Relaxed structures from a DFT study of one Mo atom on free-standing monolayer 1H-MoS2 with one S vacancy in the upper face, at 4% biaxial tension

They can include metastable forms and reference structures, such as a clean host or a free molecule. Learned potentials proposed many of the starting structures, and made any amorphous part.

A slab (Mo28S53), relaxed in r2SCAN+rVV10:
81
Lattice="14.8468 8.5718 0 -14.8468 8.5718 0 0 0 17" pbc="T T F"
S -14.823 8.566 6.813
S -4.938 2.86 6.949
S 1.662 2.915 6.888
S 4.948 2.86 6.946
S -1.634 2.955 6.861
S 3.31 5.739 6.947
S 0.012 5.781 6.925
S 11.483 8.524 6.862
S -11.525 8.561 6.906
S -3.308 11.423 6.947
S 0.005 11.442 6.945
S -4.989 14.258 6.926
S -1.684 14.26 6.887
S 1.68 14.284 6.905
S -9.88 5.713 6.951
S -6.591 5.716 6.965
S -3.303 5.732 6.953
S 6.588 5.718 6.954
S -8.252 8.572 6.961
S -4.955 8.573 6.965
S -1.651 8.595 6.953
S 1.661 8.605 6.954
S 4.955 8.59 6.965
S 8.243 8.58 6.955
S -6.614 11.417 6.955
S 3.308 11.445 6.96
S 6.61 11.435 6.966
Mo -1.64 0.959 8.26
Mo 1.625 0.976 8.356
Mo -3.275 3.811 8.448
Mo 0.022 3.852 8.409
Mo -11.549 6.675 8.448
Mo 9.921 9.517 8.449
Mo -3.314 15.212 8.412
Mo -0.023 15.258 8.354
Mo -6.583 3.81 8.48
Mo 3.297 3.821 8.451
Mo 6.589 3.81 8.472
Mo -8.247 6.669 8.479
Mo -4.944 6.67 8.483
Mo -1.644 6.687 8.463
Mo 1.658 6.696 8.462
Mo 4.949 6.679 8.476
Mo 8.244 6.666 8.464
Mo -9.917 9.528 8.461
Mo -6.608 9.523 8.482
Mo -3.302 9.533 8.476
Mo 0.003 9.546 8.471
Mo 3.305 9.547 8.482
Mo 6.609 9.532 8.484
Mo -4.961 12.374 8.463
Mo -1.652 12.391 8.451
Mo 1.646 12.407 8.46
Mo 4.957 12.392 8.479
S -1.551 2.783 9.903
S 1.609 2.823 9.934
S 11.676 8.538 9.905
S -11.646 8.58 9.946
S -1.629 14.351 9.935
S 1.602 14.376 9.945
S -4.912 2.846 9.976
S 4.93 2.858 9.981
S -9.908 5.73 9.987
S -6.592 5.715 10
S -3.277 5.705 9.983
S 0.011 5.728 9.962
S 3.293 5.719 9.983
S 6.597 5.718 9.99
S -8.272 8.576 9.994
S -4.95 8.577 9.999
S -1.646 8.586 9.989
S 1.652 8.593 9.992
S 4.954 8.584 9.999
S 8.278 8.572 9.984
S -6.608 11.431 9.992
S -3.297 11.446 9.983
S 6.611 11.437 10
S -0.002 11.458 9.98
S 3.293 11.461 9.994
S -4.945 14.284 9.963
Mo -0.241 0.152 10.187

A slab (Mo28S53), relaxed in r2SCAN+rVV10:
81
Lattice="14.8468 8.5718 0 -14.8468 8.5718 0 0 0 17" pbc="T T F"
S -0.001 0.002 6.811
S -4.943 2.872 6.947
S 4.941 2.872 6.948
S -1.651 2.953 6.872
S 1.648 2.952 6.873
S -9.871 5.71 6.938
S -3.311 5.75 6.948
S 3.308 5.749 6.949
S 9.87 5.71 6.939
S -0.001 5.798 6.921
S -11.509 8.55 6.883
S 11.507 8.551 6.882
S -0.001 11.452 6.943
S -1.676 14.283 6.898
S 1.674 14.283 6.898
S -6.593 5.729 6.96
S 6.591 5.729 6.96
S -8.253 8.587 6.959
S -4.96 8.594 6.964
S -1.659 8.614 6.951
S 1.657 8.613 6.951
S 4.958 8.594 6.965
S 8.251 8.587 6.959
S -6.614 11.438 6.961
S -3.31 11.446 6.952
S 3.308 11.446 6.953
S 6.612 11.438 6.961
Mo -1.629 0.983 8.303
Mo 1.627 0.982 8.305
Mo -3.288 3.831 8.447
Mo 3.285 3.831 8.448
Mo -0.002 3.869 8.404
Mo 11.544 6.665 8.431
Mo 3.302 15.235 8.43
Mo -0.001 15.272 8.361
Mo -6.586 3.822 8.476
Mo 6.584 3.822 8.477
Mo -8.249 6.678 8.472
Mo -4.95 6.688 8.479
Mo -1.654 6.705 8.459
Mo 1.651 6.705 8.46
Mo 4.948 6.688 8.479
Mo 8.247 6.678 8.473
Mo -9.925 9.533 8.455
Mo -6.613 9.539 8.483
Mo 6.611 9.539 8.483
Mo 9.923 9.533 8.455
Mo -3.307 9.552 8.477
Mo -0.001 9.557 8.469
Mo 3.305 9.551 8.477
Mo -4.96 12.395 8.471
Mo -1.649 12.409 8.454
Mo 1.647 12.409 8.454
Mo 4.959 12.394 8.471
S -1.58 2.822 9.916
S 1.575 2.82 9.916
S -11.669 8.566 9.924
S 11.669 8.568 9.924
S -1.615 14.369 9.941
S 1.613 14.369 9.941
S -4.92 2.863 9.978
S 4.918 2.863 9.978
S -9.908 5.73 9.976
S -6.597 5.729 9.995
S -3.288 5.727 9.981
S -0.001 5.743 9.956
S 3.285 5.726 9.981
S 6.595 5.728 9.995
S 9.907 5.731 9.976
S -8.281 8.585 9.989
S -4.955 8.593 9.998
S -1.651 8.602 9.988
S 1.649 8.602 9.988
S 4.953 8.593 9.999
S 8.279 8.585 9.989
S -6.611 11.445 9.997
S 6.61 11.445 9.997
S -3.296 11.464 9.987
S -0.001 11.467 9.979
S 3.295 11.464 9.988
Mo -0.004 0.237 10.19

A slab (Mo28S53), relaxed in r2SCAN+rVV10:
81
Lattice="14.8468 8.5718 0 -14.8468 8.5718 0 0 0 17" pbc="T T F"
S 1.559 2.822 6.889
S -4.963 2.91 6.944
S -6.617 5.717 6.912
S -0.027 5.719 6.93
S 3.272 5.69 6.885
S 6.593 5.698 6.872
S -3.337 5.765 6.927
S -11.618 8.501 6.889
S 1.648 8.546 6.912
S 4.948 8.535 6.89
S -8.278 8.551 6.885
S -4.976 8.58 6.89
S -1.658 8.565 6.91
S 8.246 8.579 6.891
S 11.611 8.594 6.895
S -9.936 11.401 6.88
S -6.61 11.423 6.872
S -3.289 11.414 6.891
S 0.044 11.382 6.944
S 3.33 11.362 6.927
S 6.594 11.416 6.91
S -4.954 14.277 6.872
S -1.593 14.32 6.895
S 4.945 14.251 6.93
S -1.737 2.967 6.979
S 1.707 14.147 6.979
Mo -0.747 16.706 7.34
Mo 3.262 3.788 8.4
Mo 4.944 6.631 8.398
Mo -8.256 6.661 8.426
Mo -4.984 6.705 8.433
Mo -1.679 6.691 8.446
Mo 1.646 6.654 8.425
Mo 8.246 6.657 8.394
Mo -13.195 9.52 8.391
Mo -9.93 9.494 8.4
Mo -6.627 9.529 8.399
Mo -3.32 9.52 8.412
Mo -0.002 9.488 8.44
Mo 3.32 9.465 8.433
Mo 6.59 9.499 8.412
Mo 9.865 9.552 8.425
Mo -1.637 12.33 8.425
Mo 4.961 12.335 8.446
Mo -8.266 12.365 8.386
Mo -4.953 12.375 8.394
Mo 8.221 12.389 8.44
Mo -3.332 15.214 8.398
Mo -0.047 3.84 8.467
Mo -3.361 3.927 8.501
Mo 1.726 12.26 8.501
Mo 3.308 15.173 8.467
Mo -1.91 1.267 8.627
Mo 0.147 14.847 8.628
S -0.104 17.077 9.62
S 1.632 2.824 9.935
S 3.298 5.677 9.925
S 6.597 5.687 9.909
S 4.965 8.51 9.936
S -11.579 8.564 9.935
S -8.276 8.58 9.925
S -4.989 8.608 9.936
S 8.228 8.561 9.926
S -9.924 11.408 9.901
S -6.618 11.432 9.909
S -3.313 11.408 9.926
S -4.966 14.27 9.919
S -6.623 5.73 9.953
S -0.002 5.749 9.96
S -3.354 5.821 9.99
S 1.656 8.534 9.954
S 11.414 8.549 9.989
S -1.677 8.581 9.954
S 3.37 11.319 9.991
S -0.007 11.363 9.972
S 6.599 11.391 9.954
S 9.843 11.447 9.972
S -1.731 14.173 9.989
S 4.983 14.258 9.96
S -1.698 3.099 10.128
S 1.84 14.114 10.128

A slab (Mo28S53), relaxed in r2SCAN+rVV10:
81
Lattice="14.8468 8.5718 0 -14.8468 8.5718 0 0 0 17" pbc="T T F"
S -1.644 2.785 6.895
S 1.642 2.785 6.895
S -9.876 5.729 6.93
S -6.597 5.719 6.91
S -3.313 5.707 6.891
S -0.001 5.716 6.872
S 3.311 5.706 6.891
S 6.594 5.719 6.91
S 9.874 5.729 6.93
S -8.181 8.572 6.927
S -4.924 8.584 6.89
S -1.645 8.579 6.872
S 1.643 8.579 6.872
S 4.922 8.584 6.89
S 8.179 8.572 6.927
S -9.842 11.408 6.944
S -6.583 11.437 6.912
S 6.581 11.437 6.912
S 9.839 11.408 6.944
S -3.298 11.458 6.885
S -0.001 11.469 6.88
S 3.296 11.458 6.885
S -1.671 14.376 6.889
S 1.669 14.376 6.889
S -11.405 8.586 6.98
S 11.403 8.586 6.979
Mo -0.001 0.859 7.34
Mo -3.346 3.818 8.425
Mo -0.001 3.844 8.398
Mo 3.343 3.818 8.425
Mo 6.623 3.823 8.44
Mo -8.208 6.674 8.446
Mo -4.938 6.681 8.412
Mo -1.648 6.667 8.394
Mo 1.646 6.667 8.394
Mo 4.935 6.681 8.412
Mo 8.206 6.673 8.446
Mo -6.544 9.529 8.433
Mo -3.277 9.541 8.398
Mo -0.001 9.542 8.386
Mo 3.275 9.54 8.398
Mo 6.542 9.529 8.433
Mo -4.946 12.384 8.425
Mo -1.656 12.418 8.4
Mo 1.654 12.418 8.4
Mo 4.943 12.384 8.425
Mo 8.222 12.395 8.44
Mo -0.001 15.232 8.391
Mo -11.493 6.686 8.467
Mo 11.491 6.686 8.467
Mo -9.761 9.513 8.501
Mo 9.759 9.513 8.501
Mo -12.791 9.586 8.628
Mo 12.789 9.587 8.627
S -0.001 0.117 9.62
S -3.307 5.73 9.926
S -0.001 5.731 9.919
S 3.305 5.731 9.926
S -4.893 8.582 9.936
S -1.633 8.581 9.909
S 1.631 8.581 9.909
S 4.891 8.582 9.936
S -3.274 11.442 9.925
S 3.272 11.442 9.925
S -0.001 11.455 9.901
S -1.636 14.311 9.934
S 1.634 14.311 9.935
S -4.999 2.889 9.972
S 4.997 2.889 9.972
S -1.703 2.978 9.988
S 1.701 2.977 9.989
S -6.572 5.727 9.954
S 6.57 5.727 9.954
S 9.861 5.693 9.96
S -8.124 8.559 9.99
S 8.122 8.559 9.99
S -6.569 11.436 9.953
S 6.567 11.436 9.953
S 4.984 14.264 9.96
S -11.31 8.486 10.128
S 11.308 8.487 10.128

A slab (Mo28S53), relaxed in r2SCAN+rVV10:
81
Lattice="14.8468 8.5718 0 -14.8468 8.5718 0 0 0 17" pbc="T T F"
S 1.673 3.117 6.872
S -1.863 14.135 6.874
S 4.98 2.894 7.027
S 6.599 5.749 7.046
S 9.84 5.706 7.04
S -0.023 5.768 7.04
S 3.329 5.84 7.009
S -11.438 8.568 7.011
S -1.68 8.553 7.047
S 1.653 8.601 7.046
S -3.393 11.339 7.01
S -6.622 11.411 7.046
S -0.017 11.383 7.029
S 1.706 14.192 7.013
S -1.656 2.842 7.066
S -4.947 2.855 7.099
S -9.905 5.717 7.081
S -6.621 5.706 7.091
S -3.322 5.696 7.075
S -4.989 8.529 7.064
S -8.252 8.58 7.073
S 4.965 8.627 7.064
S 8.252 8.599 7.075
S 11.556 8.583 7.066
S 3.289 11.427 7.074
S 6.594 11.451 7.091
S -14.766 8.524 7.382
Mo 1.887 1.285 8.373
Mo -0.17 14.866 8.375
Mo 0.023 3.859 8.533
Mo 3.337 3.946 8.498
Mo -1.749 12.28 8.5
Mo -3.332 15.193 8.534
Mo -1.676 0.966 8.611
Mo -6.604 3.812 8.614
Mo -3.286 3.807 8.6
Mo 6.602 3.836 8.559
Mo -4.968 6.65 8.601
Mo -11.539 6.661 8.603
Mo -8.27 6.676 8.605
Mo -1.671 6.673 8.574
Mo 1.655 6.71 8.554
Mo 4.96 6.724 8.566
Mo 8.232 6.681 8.574
Mo -6.614 9.518 8.587
Mo -3.344 9.485 8.567
Mo -0.022 9.507 8.56
Mo 3.297 9.539 8.588
Mo 6.603 9.547 8.601
Mo 9.906 9.513 8.6
Mo -9.889 9.57 8.574
Mo 1.613 12.349 8.576
Mo -4.985 12.354 8.554
Mo 4.93 12.394 8.606
Mo -14.123 8.154 9.662
S 1.713 2.986 10.021
S -1.731 14.166 10.022
S -4.936 2.848 10.12
S -1.583 2.841 10.111
S 4.939 2.929 10.055
S -9.917 5.725 10.128
S -6.616 5.717 10.128
S -3.297 5.709 10.115
S 0.003 5.738 10.07
S 6.593 5.736 10.087
S 3.313 5.784 10.072
S 11.593 8.521 10.112
S -11.634 8.613 10.105
S -8.27 8.598 10.108
S -4.972 8.554 10.109
S -1.672 8.565 10.088
S 1.634 8.583 10.09
S 4.952 8.599 10.11
S 8.253 8.57 10.115
S -6.618 11.435 10.09
S -3.354 11.381 10.073
S -0.068 11.4 10.057
S 3.266 11.433 10.109
S 6.587 11.442 10.128
S -4.969 14.27 10.07
S 1.57 14.34 10.107

A slab (Mo28S53, net moment 2 μB), relaxed in r2SCAN+rVV10:
81
Lattice="14.8468 8.5718 0 -14.8468 8.5718 0 0 0 17" pbc="T T F"
S -1.669 3.191 6.807
S 1.929 14.103 6.808
S 1.651 2.842 7
S 4.914 2.838 7.046
S -4.976 2.879 6.99
S 9.737 5.622 6.999
S -9.808 5.678 6.973
S -6.591 5.734 6.989
S 3.287 5.689 7.019
S 6.55 5.678 7.046
S -3.343 5.848 6.962
S 0.013 5.812 6.973
S 4.976 8.514 7.01
S -11.562 8.581 7.001
S -8.277 8.575 7.019
S -4.987 8.624 7.011
S -1.67 8.619 6.994
S 1.67 8.57 6.989
S 8.248 8.552 7.037
S 3.394 11.325 6.962
S -6.655 11.406 7.046
S -3.317 11.439 7.037
S 0.005 11.396 6.99
S 6.629 11.389 6.994
S 0.015 0.011 7.089
S 11.522 8.56 7.083
S -1.673 14.27 7.082
Mo -1.785 1.482 8.393
Mo 0.39 14.854 8.393
Mo 1.64 0.95 8.524
Mo -6.599 3.825 8.508
Mo -0.025 3.909 8.464
Mo -3.346 3.962 8.465
Mo -8.225 6.657 8.517
Mo -4.972 6.727 8.514
Mo -1.666 6.729 8.499
Mo 1.652 6.693 8.517
Mo -3.324 9.543 8.537
Mo 0.013 9.517 8.508
Mo 3.34 9.475 8.514
Mo 6.602 9.495 8.537
Mo 9.86 9.563 8.547
Mo -1.636 12.33 8.547
Mo 1.758 12.264 8.465
Mo 4.995 12.337 8.499
Mo 3.372 15.168 8.465
Mo 3.259 3.797 8.551
Mo 6.548 3.781 8.571
Mo 11.198 6.466 8.626
Mo 4.918 6.635 8.551
Mo 8.18 6.629 8.579
Mo -9.93 9.497 8.551
Mo -6.642 9.514 8.551
Mo -5.016 12.342 8.578
Mo 13.326 7.692 8.695
S 1.555 2.828 10.023
S -4.953 2.924 10.022
S -1.685 3.1 10.04
S -6.59 5.724 10.036
S -3.325 5.809 10.024
S -0.007 5.774 10.013
S -11.622 8.506 10.022
S -1.65 8.595 10.034
S 1.662 8.575 10.036
S 0.055 11.393 10.022
S 3.369 11.36 10.024
S 6.619 11.418 10.034
S 1.842 14.134 10.041
S 4.997 14.251 10.013
S 4.893 2.825 10.077
S 3.254 5.704 10.063
S 6.525 5.687 10.091
S -8.281 8.539 10.063
S 4.955 8.541 10.06
S -4.974 8.593 10.06
S 8.24 8.582 10.072
S 11.584 8.669 10.095
S -6.659 11.38 10.091
S -3.295 11.417 10.072
S -1.548 14.269 10.096
S 9.701 5.601 10.193

A slab (Mo28S53, net moment 2 μB), relaxed in r2SCAN+rVV10:
81
Lattice="14.8468 8.5718 0 -14.8468 8.5718 0 0 0 17" pbc="T T F"
S -4.927 3.091 6.939
S -1.642 3.08 6.918
S 6.352 5.542 6.924
S 11.53 8.839 6.922
S -1.382 14.148 6.898
S 1.916 14.102 6.891
S 1.612 2.854 6.963
S 9.625 5.608 6.958
S 3.227 5.681 6.998
S -6.573 5.767 7.006
S 0.001 5.782 7.004
S -3.283 5.852 6.996
S -11.542 8.493 6.959
S -8.26 8.541 6.99
S 5.006 8.516 7.01
S 8.378 8.473 7.048
S -4.942 8.622 7.008
S -1.624 8.632 7.011
S 1.695 8.563 7.006
S -9.995 11.332 6.989
S 3.426 11.329 6.994
S -6.68 11.364 6.998
S 0.091 11.38 7.013
S 6.674 11.37 7.011
S -3.286 11.465 7.005
S 5.048 14.224 7.001
S -0.076 17.055 7.192
Mo -13.148 9.526 8.439
Mo -1.991 15.867 8.435
Mo -1.708 1.313 8.477
Mo 3.232 3.765 8.512
Mo -6.567 3.869 8.53
Mo -0.008 3.873 8.514
Mo -3.284 3.978 8.521
Mo 7.876 6.375 8.509
Mo 4.872 6.591 8.524
Mo -8.215 6.665 8.524
Mo -4.932 6.739 8.529
Mo -1.636 6.747 8.528
Mo 1.642 6.678 8.528
Mo 10.202 7.377 8.478
Mo -9.934 9.447 8.506
Mo -6.638 9.5 8.521
Mo 0.061 9.517 8.532
Mo 3.373 9.463 8.529
Mo 6.66 9.462 8.524
Mo -3.284 9.577 8.527
Mo 9.954 9.91 8.513
Mo -8.386 12.279 8.514
Mo -5.025 12.309 8.501
Mo -1.564 12.339 8.511
Mo 1.812 12.281 8.516
Mo 5.043 12.314 8.524
Mo 0.345 14.893 8.457
Mo 3.39 15.152 8.507
S 1.593 2.792 10.018
S 9.652 5.622 10.029
S 3.228 5.665 10.047
S 0.001 5.767 10.045
S -11.605 8.515 10.009
S -8.274 8.549 10.045
S 5.011 8.513 10.043
S 8.401 8.462 9.967
S -4.947 8.628 10.045
S 11.634 8.76 10.029
S -10 11.326 10.034
S -6.673 11.378 10.028
S 0.09 11.402 10.033
S 6.672 11.367 10.043
S -3.286 11.49 10.024
S 5.033 14.232 10.039
S -1.631 3.038 10.081
S -4.914 3.072 10.108
S 6.364 5.538 10.109
S -6.576 5.769 10.05
S -3.28 5.844 10.057
S -1.627 8.633 10.05
S 1.698 8.561 10.055
S 3.419 11.34 10.053
S 1.884 14.136 10.079
S -1.33 14.288 10.058

A slab (Mo28S53, net moment 2 μB), relaxed in r2SCAN+rVV10:
81
Lattice="14.8468 8.5718 0 -14.8468 8.5718 0 0 0 17" pbc="T T F"
S -1.112 13.858 6.599
S 1.635 2.823 7.038
S -11.558 8.546 7.037
S 1.921 14.116 6.972
S -1.694 2.97 7.093
S 0.007 5.74 7.11
S 3.289 5.688 7.126
S 6.536 5.673 7.124
S -3.309 5.763 7.147
S 1.712 8.529 7.147
S -8.259 8.566 7.105
S -4.952 8.572 7.123
S -1.622 8.555 7.123
S 0.124 11.265 7.08
S -9.92 11.4 7.092
S -6.602 11.428 7.117
S -3.315 11.38 7.067
S 5.029 14.237 7.135
S -0.143 17.044 7.067
S -5.007 3.001 7.2
S -6.6 5.751 7.164
S 5.005 8.544 7.203
S 11.42 8.922 7.19
S 3.402 11.336 7.153
S 6.632 11.396 7.222
S 9.956 5.813 7.285
S 8.267 8.57 7.309
Mo -2.243 15.544 7.652
Mo 0.246 15.011 8.344
Mo -13.261 9.475 8.494
Mo -1.576 12.265 8.479
Mo -1.638 1.149 8.593
Mo 0.006 3.817 8.595
Mo 3.267 3.753 8.606
Mo -1.639 6.681 8.65
Mo -9.939 9.502 8.597
Mo -6.62 9.519 8.629
Mo -3.281 9.519 8.624
Mo 0.051 9.468 8.65
Mo -8.293 12.342 8.636
Mo 1.739 12.305 8.612
Mo 3.341 15.205 8.586
Mo -6.62 3.899 8.731
Mo -3.309 3.908 8.696
Mo 8.096 6.52 8.746
Mo 1.657 6.638 8.652
Mo 4.919 6.608 8.68
Mo -8.246 6.694 8.659
Mo -4.949 6.711 8.672
Mo 3.338 9.469 8.698
Mo -4.94 12.307 8.66
Mo 4.982 12.356 8.698
Mo 6.611 9.503 8.764
Mo 9.857 9.797 8.821
Mo 10.693 7.215 9.221
S -1.703 14.436 9.686
S 1.589 2.732 10.076
S 0.012 5.694 10.149
S -11.672 8.551 10.065
S -9.951 11.371 10.134
S -3.229 11.435 10.107
S 0.017 11.423 10.108
S 1.691 14.26 10.088
S -1.574 2.95 10.176
S 3.255 5.63 10.166
S 6.467 5.601 10.233
S -9.897 5.734 10.169
S -6.615 5.815 10.215
S -3.284 5.796 10.201
S 1.668 8.522 10.196
S 4.949 8.507 10.237
S -8.292 8.599 10.15
S -4.947 8.617 10.161
S -1.636 8.575 10.163
S -6.623 11.378 10.15
S 3.322 11.39 10.198
S -4.978 3.087 10.302
S 8.28 8.493 10.262
S 6.599 11.441 10.254
S 11.628 9.025 10.358
S -5.18 14.071 10.401

A slab (Mo28S53, net moment 2 μB), relaxed in r2SCAN+rVV10:
81
Lattice="14.8468 8.5718 0 -14.8468 8.5718 0 0 0 17" pbc="T T F"
S 9.701 5.601 6.805
S 4.892 2.825 6.924
S 3.253 5.704 6.938
S 6.524 5.687 6.909
S -8.282 8.538 6.938
S 4.955 8.541 6.941
S -4.974 8.593 6.941
S 8.24 8.583 6.927
S 11.584 8.67 6.902
S -6.66 11.379 6.909
S -3.294 11.416 6.927
S -1.548 14.268 6.903
S 1.554 2.828 6.979
S -4.953 2.925 6.978
S -1.686 3.102 6.961
S -6.59 5.724 6.965
S -3.325 5.81 6.978
S -0.007 5.774 6.989
S -11.623 8.506 6.98
S -1.649 8.595 6.967
S 1.662 8.575 6.966
S 0.056 11.392 6.979
S 3.369 11.359 6.978
S 6.618 11.419 6.967
S 1.843 14.133 6.961
S 4.997 14.251 6.989
Mo 13.326 7.694 8.302
Mo 6.548 3.781 8.429
Mo 11.199 6.466 8.371
Mo 8.18 6.629 8.42
Mo -5.016 12.342 8.42
Mo 1.639 0.949 8.477
Mo -6.599 3.825 8.493
Mo 3.259 3.796 8.451
Mo -0.026 3.909 8.538
Mo -3.347 3.963 8.537
Mo 4.918 6.635 8.45
Mo -8.225 6.657 8.485
Mo -4.972 6.727 8.487
Mo -1.666 6.729 8.503
Mo 1.652 6.693 8.485
Mo -9.93 9.497 8.451
Mo -6.643 9.514 8.45
Mo -3.324 9.543 8.464
Mo 0.013 9.517 8.494
Mo 3.34 9.475 8.487
Mo 6.603 9.494 8.463
Mo 9.861 9.563 8.452
Mo -1.636 12.33 8.453
Mo 1.758 12.264 8.537
Mo 4.994 12.337 8.503
Mo 3.371 15.168 8.537
Mo -1.786 1.483 8.608
Mo 0.389 14.854 8.607
S 0.014 0.009 9.911
S 11.522 8.56 9.915
S -1.674 14.271 9.916
S 1.65 2.842 10.001
S 4.915 2.838 9.955
S -4.976 2.878 10.011
S 9.738 5.623 9.999
S -9.808 5.678 10.029
S -6.591 5.734 10.013
S 3.287 5.689 9.983
S 6.551 5.678 9.953
S -3.343 5.849 10.04
S 0.013 5.812 10.03
S 4.976 8.513 9.991
S -11.562 8.581 10.001
S -8.277 8.575 9.982
S -4.987 8.625 9.991
S -1.671 8.619 10.008
S 1.67 8.57 10.013
S 8.249 8.552 9.962
S 3.394 11.325 10.04
S -6.655 11.407 9.953
S -3.317 11.44 9.962
S 0.004 11.396 10.011
S 6.629 11.388 10.008
S -1.67 3.191 10.195
S 1.929 14.103 10.194

A slab (Mo28S53), relaxed in r2SCAN+rVV10:
81
Lattice="14.8468 8.5718 0 -14.8468 8.5718 0 0 0 17" pbc="T T F"
S -6.605 5.716 6.942
S -3.312 5.735 6.942
S 3.309 5.734 6.941
S 6.603 5.716 6.941
S -8.227 8.57 6.941
S -4.95 8.572 6.938
S -1.65 8.566 6.941
S 1.648 8.566 6.941
S 4.948 8.571 6.938
S 8.225 8.571 6.942
S -6.595 11.432 6.941
S -3.312 11.41 6.942
S 3.311 11.409 6.942
S 6.593 11.432 6.942
S -4.967 2.867 6.972
S -1.677 2.872 6.967
S 1.673 2.871 6.964
S 4.964 2.866 6.969
S -9.905 5.718 6.965
S -0.002 5.706 6.964
S 9.904 5.719 6.965
S -11.524 8.585 6.964
S 11.522 8.588 6.968
S -0.001 11.409 6.971
S -1.649 14.258 6.967
S 1.649 14.256 6.966
Mo 14.837 8.568 7.17
Mo -6.618 3.82 8.468
Mo -0.001 3.806 8.485
Mo 6.614 3.819 8.466
Mo -3.321 3.866 8.486
Mo 3.318 3.864 8.484
Mo -8.235 6.673 8.466
Mo -4.958 6.676 8.461
Mo -1.663 6.676 8.465
Mo 1.661 6.676 8.465
Mo 4.955 6.675 8.46
Mo 8.233 6.672 8.465
Mo 11.55 6.669 8.486
Mo -9.841 9.514 8.484
Mo -6.589 9.526 8.46
Mo -3.305 9.513 8.461
Mo -0.001 9.503 8.467
Mo 3.303 9.512 8.46
Mo 6.586 9.525 8.461
Mo 9.838 9.515 8.486
Mo -1.688 12.335 8.485
Mo 1.687 12.334 8.486
Mo -4.952 12.366 8.466
Mo 4.95 12.365 8.466
Mo 3.295 15.239 8.485
Mo -1.897 1.096 8.568
Mo 1.89 1.092 8.559
Mo 0 14.954 8.566
S 14.845 8.571 9.621
S -4.98 2.875 9.986
S 4.977 2.874 9.985
S -9.887 5.707 9.975
S -6.602 5.72 9.986
S -0.001 5.728 9.974
S 6.599 5.719 9.985
S 9.885 5.708 9.975
S -3.319 5.758 9.996
S 3.316 5.755 9.994
S -8.205 8.567 9.995
S -4.951 8.572 9.981
S -1.654 8.567 9.985
S 1.652 8.566 9.985
S 4.948 8.571 9.981
S 8.201 8.566 9.996
S -6.595 11.428 9.985
S -3.328 11.392 9.995
S -0.001 11.394 9.986
S 3.326 11.391 9.995
S 6.592 11.428 9.986
S -1.695 2.961 10.062
S 1.692 2.956 10.058
S -11.441 8.559 10.058
S 11.435 8.559 10.062
S -1.717 14.197 10.061
S 1.716 14.196 10.062

A slab (Mo28S53, net moment 2 μB), relaxed in r2SCAN+rVV10:
81
Lattice="14.8468 8.5718 0 -14.8468 8.5718 0 0 0 17" pbc="T T F"
S -2.078 2.549 6.547
S 1.915 2.773 6.725
S 11.335 8.367 6.709
S -14.77 8.558 6.847
S -1.63 14.224 6.802
S 1.688 14.288 6.841
S -9.832 5.736 6.941
S 6.561 5.663 6.935
S -11.426 8.548 6.858
S 8.15 8.512 6.865
S 4.936 8.577 6.933
S -3.303 11.407 6.921
S 6.592 11.443 6.927
S 9.776 11.389 6.865
S 0.036 11.454 6.918
S 3.33 11.474 6.91
S -5.035 14.175 6.857
S -6.509 5.74 6.999
S 3.279 5.766 6.996
S -8.195 8.549 6.987
S -4.908 8.501 7.02
S -1.606 8.64 6.982
S 1.669 8.6 6.996
S -6.604 11.349 6.956
S -9.842 11.415 6.958
S -3.166 5.725 7.097
S -0.013 5.555 7.463
Mo -0.155 2.768 7.774
Mo 13.001 9.265 8.122
Mo 9.814 9.431 8.345
Mo -13.065 9.481 8.303
Mo -3.35 15.135 8.309
Mo 0.002 15.232 8.289
Mo -3.385 3.602 8.401
Mo 8.22 6.621 8.405
Mo -11.533 6.69 8.413
Mo 6.586 9.516 8.43
Mo -4.966 12.343 8.433
Mo -1.633 12.405 8.404
Mo 1.676 12.437 8.418
Mo 4.965 12.408 8.446
Mo 3.387 3.85 8.454
Mo -8.202 6.659 8.502
Mo 4.963 6.679 8.474
Mo -9.87 9.505 8.48
Mo -6.566 9.486 8.517
Mo -3.278 9.567 8.493
Mo 0.031 9.623 8.494
Mo 3.334 9.605 8.456
Mo -8.229 12.341 8.478
Mo 8.245 12.361 8.453
Mo -4.859 6.619 8.554
Mo 1.757 6.814 8.625
Mo -1.581 6.938 8.668
Mo -0.727 4.461 9.467
S -1.816 2.4 9.804
S 1.462 2.912 9.798
S 11.497 8.418 9.802
S -1.63 14.36 9.847
S 8.23 8.523 9.92
S 9.848 11.297 9.931
S -4.956 14.254 9.905
S 1.602 14.389 9.886
S -9.904 5.73 9.968
S -6.546 5.672 10.017
S 3.382 5.721 10.036
S 6.62 5.701 9.97
S -4.894 8.547 10.034
S -11.583 8.561 9.957
S -8.233 8.554 10.024
S 4.97 8.603 9.972
S 1.749 8.771 10.036
S -9.891 11.413 10.003
S -6.575 11.408 10.002
S 6.595 11.42 9.962
S -3.288 11.498 9.96
S 0.028 11.546 9.962
S 3.318 11.51 9.964
S -2.99 5.462 10.075
S -1.642 8.832 10.09
S 0.142 6.378 10.453
